Relaxed structures from a DFT study of an O vacancy near the interface of HfO2/SiO2 on Si(001)

They can include metastable forms and reference structures, such as a clean host or a free molecule. Learned potentials proposed many of the starting structures, and made any amorphous part.

A reaction's end (H6Hf33O129Si122), relaxed in HSE06:
290
Lattice="10.8885 0 0 0 10.8885 0 1.0762 -0.3654 37.9438" pbc="T T T"
O 8.292 8.152 0.129
O 2.831 2.725 0.177
Si 9.474 9.266 0.214
Si 3.992 3.864 0.32
Si 1.558 1.745 0.445
Si 1.958 7.032 0.367
Si 7.151 7.015 0.354
Si 4.042 9.389 0.412
Si 7.474 1.819 0.611
Si 9.145 3.581 0.626
Si 0.204 8.137 1.537
Si 2.782 0.055 1.619
Si 8.475 0.012 1.681
Si 5.633 2.793 1.681
Si 8.236 5.424 1.718
Si 2.985 5.468 1.733
Si 5.608 8.199 1.69
Si 0.067 2.778 1.873
Si 4.23 1.377 2.979
Si 9.723 6.793 2.964
Si 1.489 9.528 2.992
Si 7.009 9.571 3.007
Si 6.896 4.141 3.136
Si 1.524 4.167 3.083
Si 4.322 6.818 3.104
Si 9.749 1.291 3.183
Si 8.364 8.17 4.346
Si 5.603 0.022 4.358
Si 2.892 2.74 4.375
Si 8.315 2.721 4.409
Si 0.16 5.499 4.422
Si 2.886 8.195 4.367
Si 5.611 5.482 4.522
Si 0.22 10.836 4.486
Si 4.258 9.545 5.745
Si 1.571 1.371 5.78
Si 6.948 1.371 5.752
Si 4.221 4.087 5.787
Si 9.698 4.091 5.759
Si 7.026 6.844 5.792
Si 1.531 6.85 5.756
Si 9.697 9.496 5.779
Si 2.923 0.018 7.143
Si 8.327 0.003 7.089
Si 5.606 2.73 7.118
Si 11.068 2.729 7.116
Si 2.872 5.475 7.112
Si 8.36 5.45 7.146
Si 5.629 8.194 7.123
Si 11.062 8.161 7.144
Si 4.286 1.379 8.506
Si 9.683 1.36 8.457
Si 1.53 4.115 8.472
Si 6.969 4.08 8.479
Si 4.26 6.809 8.471
Si 9.716 6.806 8.518
Si 1.541 9.527 8.48
Si 6.997 9.551 8.484
Si 11.026 -0.022 9.807
Si 8.317 2.705 9.834
Si 2.925 2.785 9.816
Si 5.615 5.444 9.838
Si 2.921 8.179 9.839
Si 5.664 0.024 9.852
Si 11.069 5.441 9.867
Si 8.338 8.177 9.855
Si 1.533 1.377 11.05
Si 9.657 4.08 11.178
Si 1.558 6.817 11.2
Si 6.959 6.812 11.198
Si 4.327 9.53 11.182
Si 9.678 9.534 11.245
Si 6.999 1.355 11.271
Si 4.288 4.103 11.252
Si 2.938 0.082 12.379
Si 11.035 2.649 12.413
Si 5.647 2.726 12.636
Si 2.94 5.513 12.587
Si 8.31 5.458 12.551
Si 5.656 8.174 12.615
Si 11.081 8.17 12.557
Si 8.303 -0.046 12.676
Si 1.507 4.034 13.689
Si 1.645 9.6 13.724
Si 4.252 1.305 13.907
Si 9.761 1.314 13.907
Si 9.705 6.809 13.909
Si 6.988 4.115 14.005
Si 4.234 6.908 14.035
Si 6.983 9.47 14.137
Si 2.599 2.51 15.048
Si 10.907 5.171 15.043
Si 0.537 0.175 15.144
Si 8.699 2.957 15.165
Si 3.259 8.767 15.194
Si 5.072 10.392 15.208
Si 5.833 5.754 15.303
Si 8.223 7.835 15.452
O 1.539 1.387 15.577
O 9.811 4.077 15.639
O 7.037 6.762 15.744
H 0.8 5.793 16.133
O 3.026 3.313 16.393
O 8.152 2.184 16.496
O 11.191 10.245 16.548
H 5.344 -0.066 16.609
O 5.119 5.385 16.718
O 2.478 8.652 16.663
O 8.896 8.073 16.941
Si 1.276 9.36 17.517
Si 2.571 3.37 17.943
O 6.456 3.516 17.901
Si 7.85 2.701 17.998
O 10.036 5.909 17.991
O 1.054 3.974 18.072
Si 5.303 4.624 18.122
Si 9.783 7.497 18.184
O 11.215 8.245 18.201
O 9.209 3.472 18.471
O 2.652 1.89 18.562
O 3.811 4.193 18.616
Si 10.488 4.485 18.64
O 1.961 10.252 18.679
O 7.471 1.483 18.963
O 5.932 5.538 19.302
Si 2.063 0.746 19.52
O 9.019 7.732 19.625
O 11.45 1.245 19.904
O 6.668 10.059 19.972
O 10.697 4.709 20.215
Si 7.536 0.528 20.251
O 9.128 0.228 20.444
Si 6.375 5.16 20.816
O 2.933 0.576 20.863
Si 10.385 1.001 21.065
O 7.816 4.506 21.094
Si 9.202 7.959 21.224
Hf 6.008 8.776 21.294
O 5.276 4.135 21.456
O 6.375 6.633 21.514
O 7.082 1.19 21.642
O 10.368 8.909 21.616
O 3.255 5.734 21.681
Hf 9.706 4.433 21.833
O 10.026 2.383 21.905
O 4.167 8.208 21.903
O 7.857 8.533 22.038
O 9.314 6.547 22.073
O 2.844 3.13 22.188
Si 3.886 4.345 22.217
O 1.572 7.688 22.153
O 11.027 0.246 22.349
Si 3.027 7.163 22.38
O 5.431 10.239 22.573
Hf 3.139 1.019 22.782
Hf 0.705 9.208 23.137
O 11.269 4.77 23.16
Hf 7.579 6.61 23.336
O 2.597 9.941 23.283
Hf 6.579 0.837 23.532
O 4.894 1.928 23.57
O 1.581 1.792 23.732
O 3.839 4.571 23.872
O 6.474 4.988 23.855
Hf 10.432 1.509 23.962
O 8.407 1.963 24.026
O 8.852 4.842 23.955
O 3.357 7.171 24.047
O 5.888 7.583 24.061
Hf 4.459 9.166 24.114
Hf 1.838 3.802 24.191
Hf 10.42 6.008 24.735
O 11.465 7.794 24.656
O 8.72 7.415 24.803
O 10.643 10.593 24.77
O 6.232 10.14 24.898
Hf 5.047 5.897 25.013
O 3.731 0.32 25.05
Hf 7.502 3.588 25.053
O 10.992 3.024 25.282
O 6.567 1.666 25.537
O 1.369 5.452 25.457
Hf 4.531 2.189 25.711
O 2.698 2.984 25.915
O 5.583 3.991 25.954
Hf 2.168 7.278 26.002
O 3.708 8.745 25.989
O 6.692 6.258 26.368
O 3.761 5.987 26.53
O 9.775 5.957 26.611
O 8.607 9.74 26.572
Hf 6.827 -0.253 26.765
Hf 8.302 7.557 26.809
Hf 10.53 10.404 26.837
O 1.459 0.747 26.907
O 1.292 9.088 26.855
Hf 3.039 10.446 26.879
O 7.966 3.731 26.956
O 9.912 1.425 27.115
Hf 0.905 2.673 27.176
O 4.668 0.907 27.356
O 6.451 8.846 27.588
Hf 6.504 4.914 27.944
O 1.925 6.822 28.036
O 10.009 7.893 28.021
O 7.218 1.135 28.211
O 10.371 3.883 28.236
Hf 8.841 2.479 28.447
O 2.205 3.718 28.373
O 4.88 3.687 28.498
Hf 3.399 5.399 28.514
O 8.045 6.161 28.569
Hf 9.983 5.846 28.738
O 2.958 9.573 28.755
O 5.201 6.41 28.895
Hf 0.93 8.476 28.924
O 10.724 10.264 28.897
Hf 5.531 1.817 29.249
Hf 5.725 8.402 29.441
O 11.713 1.803 29.459
O 7.263 3.463 29.463
O 5.353 10.528 29.714
O 3.647 1.466 29.925
O 11.15 6.909 30.119
Hf 2.266 2.903 30.241
O 9.188 1.777 30.316
O 7.402 8.338 30.325
O 2.867 5.1 30.405
Hf 3.446 10.305 30.541
Hf 10.771 0.426 30.68
O 9.448 4.663 30.75
O 1.437 9.307 30.792
O 4.434 8.541 31.009
O 9.82 9.037 31.228
O 5.746 2.618 31.289
Hf 7.82 3.278 31.477
O 0.934 3.722 31.634
Si 8.292 8.676 31.616
O 1.885 0.865 31.671
Si 10.465 4.532 31.973
Hf 11.387 7.938 32.017
O 3.386 3.422 32.123
O 2.502 7.172 32.322
Hf 2.3 5.171 32.4
O 7.669 9.967 32.361
O 9.972 0.455 32.535
O 7.252 4.9 32.451
O 8.342 7.332 32.528
Si 4.738 2.681 32.575
O 11.148 5.875 32.589
O 7.688 1.738 32.688
O 3.187 9.892 32.795
Si 8.444 0.363 33.027
O 4.202 1.196 32.963
Si 2.709 0.526 33.05
O 9.737 3.626 33.12
Hf 4.127 8.085 33.083
O 5.798 7.004 33.186
Si 7.267 6.299 33.267
O 11.176 8.724 33.824
O 5.317 3.42 33.899
H 5.768 9.646 34.125
O 2.636 5.243 34.337
O 1.884 0.81 34.373
O 8.183 0.139 34.625
H 5.315 9.467 34.702
Si 9.959 3.485 34.775
O 3.473 7.642 34.892
O 11.482 2.932 35.115
O 8.751 2.578 35.311
O 9.658 4.972 35.313
Si 8.521 6.172 35.337
O 9.343 7.565 35.272
Si 10.842 8.171 35.304
O 3.421 2.581 35.406
Si 5.035 2.874 35.416
Si 2.509 6.446 35.415
O 6.141 1.667 35.548
Si 1.906 1.981 35.495
Si 7.745 1.333 35.613
O 11.878 6.968 35.581
O 10.938 9.21 36.582
O 5.371 3.862 36.67
O 7.778 6.118 36.804
O 2.824 5.871 36.902
O 1.808 1.282 36.952
O 8.07 0.855 37.106
H 5.742 9.601 37.136
H 10.704 3.592 37.229
O 4.04 7.882 37.895

A reaction's end (H6Hf33O129Si122), relaxed in HSE06:
290
Lattice="10.8885 0 0 0 10.8885 0 1.0762 -0.3654 37.9438" pbc="T T T"
O 2.915 2.676 0.188
O 8.425 8.136 0.238
Si 4.084 3.81 0.293
Si 9.575 9.284 0.312
Si 2.092 7.016 0.353
Si 4.184 9.362 0.436
Si 1.678 1.656 0.477
Si 7.327 6.966 0.494
Si 7.578 1.772 0.613
Si 9.265 3.524 0.669
Si 0.336 8.112 1.553
Si 2.92 0.006 1.666
Si 5.738 2.761 1.673
Si 3.093 5.429 1.719
Si 5.719 8.155 1.735
Si 8.556 -0.002 1.755
Si 8.398 5.364 1.813
Si 0.184 2.709 1.899
Si 4.35 1.354 3.005
Si 9.87 6.77 3.011
Si 1.608 9.488 3.025
Si 1.634 4.129 3.086
Si 4.418 6.769 3.123
Si 7.102 9.537 3.058
Si 9.851 1.261 3.236
Si 6.997 4.088 3.165
Si 5.702 -0.006 4.398
Si 2.997 2.712 4.392
Si 8.475 8.135 4.377
Si 2.992 8.15 4.397
Si 8.412 2.686 4.452
Si 5.71 5.44 4.542
Si 0.285 5.459 4.453
Si 0.326 10.793 4.515
Si 1.669 1.344 5.797
Si 7.046 1.337 5.791
Si 4.315 4.056 5.812
Si 9.795 4.068 5.784
Si 1.637 6.815 5.792
Si 7.121 6.811 5.81
Si 4.35 9.515 5.772
Si 9.796 9.465 5.81
Si 8.423 -0.03 7.12
Si 0.271 2.699 7.136
Si 5.694 2.701 7.143
Si 2.971 5.443 7.143
Si 5.723 8.164 7.143
Si 3.01 -0.011 7.164
Si 8.45 5.423 7.168
Si 0.267 8.126 7.169
Si 9.771 1.337 8.481
Si 4.367 1.355 8.527
Si 1.614 4.088 8.493
Si 7.052 4.057 8.499
Si 4.349 6.786 8.496
Si 9.798 6.782 8.54
Si 1.623 9.504 8.501
Si 7.082 9.524 8.507
Si 11.107 -0.048 9.83
Si 3.002 2.758 9.837
Si 5.743 0.001 9.867
Si 8.395 2.681 9.851
Si 5.697 5.419 9.861
Si 11.147 5.415 9.884
Si 3 8.156 9.857
Si 8.418 8.152 9.877
Si 1.606 1.357 11.072
Si 9.726 4.062 11.192
Si 1.629 6.798 11.213
Si 7.031 6.795 11.217
Si 4.397 9.518 11.194
Si 7.069 1.336 11.285
Si 4.36 4.083 11.271
Si 9.751 9.513 11.265
Si 3.01 0.066 12.401
Si 11.096 2.63 12.424
Si 8.378 5.441 12.567
Si 3.005 5.494 12.599
Si 11.149 8.146 12.573
Si 5.717 8.161 12.621
Si 8.367 -0.064 12.689
Si 5.715 2.705 12.654
Si 1.56 4.023 13.696
Si 1.704 9.586 13.736
Si 4.314 1.295 13.933
Si 9.813 1.306 13.919
Si 9.763 6.796 13.926
Si 7.044 4.107 14.017
Si 4.285 6.908 14.037
Si 7.032 9.459 14.141
Si 0.586 0.163 15.143
Si 2.644 2.499 15.055
Si 10.963 5.157 15.059
Si 8.75 2.949 15.177
Si 3.308 8.76 15.217
Si 5.128 10.378 15.23
Si 5.877 5.753 15.297
Si 8.263 7.829 15.448
O 1.595 1.365 15.583
O 9.87 4.058 15.657
O 7.088 6.745 15.756
H 0.86 5.775 16.149
O 3.034 3.323 16.398
O 8.182 2.183 16.504
O 11.223 10.23 16.543
H 5.414 -0.089 16.631
O 5.117 5.402 16.696
O 2.519 8.651 16.686
O 8.926 8.103 16.932
Si 1.303 9.355 17.523
Si 2.569 3.386 17.944
O 6.463 3.549 17.863
Si 7.847 2.722 17.991
O 10.032 5.925 17.975
O 1.053 3.992 18.082
Si 5.3 4.643 18.099
Si 9.796 7.514 18.179
O 11.238 8.243 18.209
O 9.201 3.491 18.482
O 2.642 1.908 18.563
O 3.813 4.21 18.609
Si 10.482 4.506 18.636
O 1.961 10.265 18.687
O 7.429 1.521 18.961
O 5.92 5.563 19.277
Si 2.033 0.769 19.513
O 9.011 7.761 19.606
O 11.411 1.266 19.869
O 6.615 10.097 19.964
Si 7.488 0.563 20.245
O 10.674 4.751 20.21
O 9.081 0.271 20.439
Si 6.322 5.199 20.802
O 2.887 0.613 20.868
Si 10.348 1.046 21.038
O 7.761 4.551 21.101
Si 9.152 8.002 21.205
Hf 5.937 8.818 21.284
O 5.209 4.183 21.431
O 6.303 6.676 21.491
O 7.024 1.222 21.635
O 10.294 8.973 21.615
O 3.185 5.791 21.664
Hf 9.66 4.485 21.814
O 9.983 2.431 21.877
O 4.09 8.259 21.87
O 7.795 8.565 22.008
O 9.263 6.592 22.055
O 1.495 7.735 22.143
O 2.782 3.181 22.171
Si 3.819 4.399 22.191
O 11.005 0.306 22.322
Si 2.955 7.221 22.363
O 5.373 10.272 22.575
Hf 3.065 1.07 22.781
O 11.211 4.836 23.146
Hf 11.527 9.264 23.124
Hf 7.514 6.653 23.304
O 2.536 9.985 23.276
Hf 6.517 0.875 23.521
O 4.829 1.962 23.562
O 1.514 1.859 23.721
O 3.774 4.632 23.845
O 6.404 5.036 23.823
Hf 10.37 1.577 23.932
O 8.788 4.894 23.938
O 8.34 2.019 23.994
O 3.286 7.243 24.036
O 5.819 7.635 24.032
Hf 4.381 9.22 24.116
Hf 1.777 3.865 24.176
Hf 10.354 6.062 24.723
O 11.393 7.856 24.653
O 10.565 10.647 24.717
O 8.658 7.469 24.763
O 6.135 10.189 24.904
Hf 7.436 3.639 25.015
Hf 4.974 5.951 24.982
O 3.63 0.375 25.053
O 10.925 3.099 25.252
O 6.509 1.71 25.522
O 1.302 5.516 25.457
Hf 4.466 2.222 25.696
O 2.644 3.037 25.882
O 5.517 4.042 25.926
Hf 2.083 7.351 26.009
O 3.635 8.811 26.017
O 6.623 6.306 26.322
O 3.681 6.062 26.5
O 8.533 9.811 26.494
O 9.704 6.026 26.6
Hf 6.75 -0.208 26.759
O 1.372 0.81 26.833
Hf 8.223 7.623 26.758
Hf 10.451 10.469 26.774
O 7.913 3.79 26.915
O 1.201 9.154 26.86
Hf 2.933 10.506 26.893
O 9.845 1.497 27.048
Hf 0.848 2.741 27.154
O 4.615 0.928 27.335
O 6.475 8.847 27.577
Hf 6.433 4.951 27.885
O 9.891 7.967 28
O 1.856 6.929 28.063
O 7.178 1.187 28.174
O 10.3 3.959 28.233
O 2.166 3.792 28.298
Hf 8.796 2.533 28.397
O 4.829 3.718 28.448
Hf 3.296 5.484 28.476
O 7.931 6.229 28.55
Hf 9.863 5.905 28.732
O 5.141 6.418 28.842
O 10.532 10.352 28.845
O 2.664 9.778 28.86
Hf 11.627 8.538 28.976
Hf 5.507 1.923 29.185
O 11.699 1.89 29.339
O 7.209 3.503 29.421
Hf 5.748 8.329 29.399
O 5.355 10.518 29.628
O 3.634 1.547 29.875
O 10.933 6.972 30.116
Hf 2.231 2.996 30.198
O 9.163 1.882 30.276
O 2.75 5.117 30.335
O 7.273 8.195 30.517
Hf 3.558 10.416 30.475
Hf 10.785 0.493 30.57
O 4.327 8.505 30.808
O 9.392 4.63 30.883
O 11.657 9.38 30.872
O 5.752 2.506 31.232
Hf 7.808 3.243 31.419
O 1.804 0.892 31.617
O 0.951 3.732 31.649
O 3.395 3.394 32.049
Si 10.481 4.51 32.058
Si 7.577 8.351 32.097
O 9.735 0.011 32.211
O 6.954 4.878 32.237
Hf 11.04 7.917 32.176
O 2.235 7.285 32.258
Hf 2.404 5.243 32.407
O 9.052 7.834 32.364
Si 4.708 2.594 32.489
O 4.456 5.966 32.487
O 7.316 9.893 32.517
O 7.743 1.688 32.635
O 11.137 5.856 32.647
O 3.117 9.847 32.59
O 4.15 1.101 32.811
Hf 3.96 7.988 32.84
O 6.349 7.499 32.867
Si 8.323 0.223 32.955
Si 2.644 0.461 32.958
Si 5.994 5.843 33.064
O 9.816 3.599 33.245
O 5.335 3.257 33.836
O 11.262 8.829 33.938
O 1.945 0.653 34.363
O 2.48 5.233 34.384
H 5.939 5.653 34.506
H 8.021 5.76 34.458
O 8.36 0.137 34.586
O 3.656 7.553 34.747
Si 10.134 3.404 34.867
O 11.605 2.737 35.165
O 3.531 2.396 35.39
O 8.852 2.582 35.392
Si 5.131 2.742 35.385
Si 2.633 6.462 35.415
O 9.57 7.482 35.383
Si 10.989 8.27 35.415
O 6.28 1.584 35.514
Si 2.021 1.798 35.518
O 10.074 4.873 35.529
Si 7.891 1.285 35.612
Si 8.919 6.03 35.569
O 1.238 7.191 35.763
O 5.447 3.756 36.625
O 10.964 9.312 36.686
O 3.025 5.86 36.877
O 1.954 1.11 36.979
O 8.063 5.981 36.956
O 8.2 0.784 37.106
H 5.897 9.59 37.175
H 10.868 3.536 37.293
O 4.168 7.878 37.9

A reaction's end (H4Hf33O129Si122), relaxed in HSE06:
288
Lattice="10.8885 0 0 0 10.8885 0 1.0762 -0.3654 37.9438" pbc="T T T"
O 8.262 8.096 0.135
O 2.819 2.713 0.151
Si 9.42 9.232 0.229
Si 3.998 3.832 0.301
Si 1.549 1.727 0.408
Si 1.955 7.028 0.372
Si 7.114 6.971 0.359
Si 4.042 9.38 0.404
Si 7.473 1.771 0.554
Si 9.128 3.553 0.589
Si 0.187 8.121 1.527
Si 2.77 0.041 1.601
Si 5.634 2.748 1.645
Si 8.448 -0.012 1.686
Si 2.985 5.445 1.714
Si 8.22 5.384 1.704
Si 5.59 8.178 1.692
Si 0.053 2.755 1.838
Si 9.708 6.767 2.947
Si 4.222 1.356 2.961
Si 1.476 9.513 2.976
Si 6.989 9.548 3.01
Si 1.513 4.143 3.055
Si 6.886 4.098 3.116
Si 4.308 6.793 3.099
Si 9.741 1.273 3.166
Si 8.356 8.146 4.336
Si 5.587 0.004 4.352
Si 2.884 2.724 4.356
Si 8.308 2.697 4.399
Si 0.151 5.477 4.402
Si 2.872 8.177 4.354
Si 5.607 5.453 4.504
Si 0.213 10.821 4.472
Si 6.939 1.351 5.742
Si 9.691 4.074 5.745
Si 1.518 6.832 5.741
Si 4.244 9.526 5.736
Si 1.566 1.356 5.765
Si 4.211 4.069 5.773
Si 7.018 6.82 5.778
Si 9.689 9.479 5.764
Si 2.915 0.004 7.132
Si 8.321 -0.014 7.078
Si 5.599 2.716 7.106
Si 11.063 2.715 7.103
Si 8.355 5.435 7.134
Si 2.865 5.461 7.098
Si 11.055 8.147 7.131
Si 5.623 8.176 7.109
Si 9.678 1.347 8.444
Si 4.279 1.367 8.496
Si 1.525 4.103 8.461
Si 6.962 4.067 8.467
Si 4.253 6.796 8.459
Si 9.709 6.793 8.508
Si 1.534 9.515 8.469
Si 6.99 9.535 8.472
Si 5.661 0.014 9.841
Si 11.021 -0.032 9.796
Si 8.314 2.696 9.823
Si 2.921 2.775 9.806
Si 5.611 5.434 9.827
Si 2.918 8.17 9.827
Si 8.334 8.166 9.846
Si 11.066 5.432 9.857
Si 1.528 1.368 11.041
Si 4.285 4.096 11.242
Si 9.653 4.073 11.168
Si 1.555 6.811 11.19
Si 6.954 6.803 11.189
Si 4.323 9.523 11.172
Si 9.675 9.526 11.235
Si 6.996 1.348 11.259
Si 2.936 0.078 12.37
Si 11.033 2.645 12.404
Si 8.308 5.453 12.544
Si 11.081 8.167 12.547
Si 5.648 2.722 12.626
Si 2.94 5.51 12.578
Si 5.654 8.169 12.605
Si 8.303 -0.049 12.667
Si 1.505 4.033 13.678
Si 1.643 9.599 13.718
Si 4.25 1.304 13.897
Si 9.759 1.313 13.902
Si 9.704 6.808 13.899
Si 6.986 4.112 14
Si 4.233 6.908 14.028
Si 6.983 9.467 14.126
Si 2.602 2.515 15.039
Si 10.907 5.172 15.032
Si 0.539 0.181 15.137
Si 8.699 2.957 15.162
Si 3.261 8.771 15.187
Si 5.074 10.392 15.196
Si 5.836 5.758 15.294
Si 8.227 7.839 15.444
O 1.542 1.392 15.568
O 9.811 4.079 15.631
O 7.044 6.761 15.735
H 0.8 5.794 16.122
O 3.031 3.324 16.381
O 8.162 2.19 16.502
O 11.196 10.257 16.545
H 5.347 -0.066 16.597
O 5.121 5.399 16.712
O 2.487 8.669 16.662
O 8.9 8.085 16.934
Si 1.284 9.376 17.514
Si 2.581 3.388 17.933
O 6.473 3.544 17.894
Si 7.863 2.722 17.999
O 10.04 5.929 17.99
O 1.066 3.997 18.065
Si 5.315 4.645 18.117
Si 9.789 7.517 18.18
O 11.224 8.261 18.196
O 9.224 3.49 18.47
O 2.658 1.908 18.551
O 3.824 4.207 18.609
Si 10.501 4.507 18.636
O 1.963 10.272 18.679
O 7.475 1.516 18.977
O 5.944 5.564 19.295
Si 2.066 0.77 19.513
O 9.034 7.768 19.623
O 0.566 1.274 19.896
O 6.671 10.096 19.992
O 10.716 4.736 20.209
Si 7.54 0.565 20.267
O 9.132 0.268 20.462
Si 6.394 5.2 20.81
O 2.938 0.61 20.859
Si 10.397 1.041 21.067
O 7.835 4.547 21.092
Si 9.218 8.001 21.222
Hf 6.014 8.813 21.316
O 5.292 4.179 21.452
O 6.392 6.674 21.505
O 10.381 8.953 21.62
O 7.083 1.226 21.658
O 3.265 5.784 21.684
Hf 9.727 4.478 21.831
O 10.046 2.427 21.907
O 4.168 8.253 21.884
O 7.874 8.571 22.044
O 9.333 6.587 22.068
O 2.871 3.171 22.184
Si 3.903 4.395 22.21
O 1.578 7.728 22.17
O 11.05 0.291 22.349
Si 3.039 7.214 22.386
O 5.435 10.277 22.602
Hf 3.157 1.059 22.772
Hf 0.719 9.257 23.143
O 11.293 4.815 23.159
Hf 7.599 6.655 23.333
O 2.616 9.988 23.295
Hf 6.599 0.865 23.55
O 4.906 1.949 23.597
O 1.607 1.835 23.726
O 6.492 5.031 23.841
O 3.857 4.625 23.863
Hf 10.457 1.563 23.962
O 8.426 2.003 24.022
O 8.874 4.886 23.957
O 5.901 7.631 24.049
O 3.373 7.237 24.058
Hf 1.864 3.846 24.188
Hf 4.465 9.221 24.152
Hf 10.445 6.055 24.737
O 11.484 7.852 24.676
O 8.746 7.459 24.794
O 10.665 10.64 24.761
O 6.246 10.173 24.925
Hf 7.521 3.629 25.035
Hf 5.064 5.939 25.002
O 3.742 0.339 25.102
O 11.028 3.073 25.275
O 6.596 1.699 25.549
O 1.397 5.502 25.46
Hf 4.559 2.202 25.733
O 2.735 3.022 25.904
O 5.607 4.028 25.944
Hf 2.18 7.33 26.02
O 3.734 8.784 26.046
O 6.716 6.295 26.342
O 3.777 6.033 26.521
O 8.638 9.79 26.548
O 9.817 6.022 26.615
Hf 6.852 -0.226 26.79
Hf 8.326 7.6 26.801
Hf 10.555 10.455 26.819
O 1.493 0.787 26.889
O 8.007 3.773 26.932
O 1.309 9.139 26.895
Hf 3.055 10.48 26.941
O 9.962 1.48 27.093
Hf 0.961 2.726 27.176
O 4.726 0.913 27.38
O 6.54 8.844 27.603
Hf 6.535 4.939 27.906
O 10.006 7.95 28.045
O 1.972 6.91 28.071
O 7.289 1.167 28.216
O 10.42 3.941 28.218
O 2.274 3.796 28.337
Hf 8.899 2.533 28.424
O 4.937 3.683 28.478
Hf 3.403 5.483 28.507
O 8.055 6.191 28.544
Hf 9.993 5.887 28.758
O 5.236 6.41 28.864
O 2.846 9.691 28.892
O 10.655 10.339 28.904
Hf 0.881 8.53 28.983
Hf 5.625 1.903 29.235
O 0.962 1.878 29.367
O 7.317 3.505 29.448
Hf 5.79 8.342 29.435
O 5.435 10.486 29.695
O 3.77 1.508 29.936
O 11.152 6.943 30.114
Hf 2.398 2.968 30.209
O 9.312 1.914 30.3
O 2.951 5.1 30.404
O 7.39 8.147 30.413
Hf 10.93 0.523 30.606
Hf 3.64 10.352 30.572
O 9.531 4.705 30.74
O 1.015 9.387 30.886
O 4.486 8.488 30.991
O 5.847 2.606 31.281
Hf 7.92 3.316 31.454
O 1.984 0.861 31.62
O 1.04 3.701 31.613
Si 10.567 4.512 31.945
Si 7.843 8.472 31.925
O 3.481 3.401 32.124
Hf 11.288 7.898 32.136
O 9.338 7.984 32.084
O 7.583 10.039 32.182
O 9.965 0.205 32.339
O 2.493 7.168 32.281
O 7.274 4.968 32.382
Hf 2.426 5.158 32.451
O 7.821 1.753 32.633
Si 4.824 2.635 32.555
O 11.245 5.815 32.61
O 3.245 9.847 32.75
Si 8.46 0.309 32.907
O 4.273 1.139 32.9
O 6.821 7.691 32.938
Si 2.767 0.481 33.018
O 9.79 3.585 33.052
Hf 4.114 7.925 33.063
O 5.042 6.119 33.291
Si 6.692 6.076 33.403
O 5.423 3.324 33.895
O 11.268 8.709 33.938
O 1.912 0.811 34.31
O 2.483 5.231 34.402
O 8.226 0.073 34.515
Si 9.952 3.454 34.72
O 3.335 7.678 34.873
O 11.487 2.921 35.077
O 9.246 7.494 35.15
O 8.783 2.493 35.243
O 9.52 4.924 35.222
Si 8.377 6.12 35.3
Si 10.752 8.119 35.337
Si 1.925 1.974 35.447
O 3.46 2.543 35.356
Si 5.085 2.788 35.404
Si 2.412 6.461 35.449
Si 7.79 1.237 35.545
O 6.179 1.568 35.537
O 11.767 6.919 35.716
O 5.414 3.789 36.648
O 10.798 9.188 36.588
O 7.726 6.092 36.809
O 1.818 1.274 36.903
O 2.825 5.877 36.908
O 8.138 0.769 37.041
H 5.749 9.583 37.127
H 10.681 3.584 37.193
O 4.037 7.875 37.895
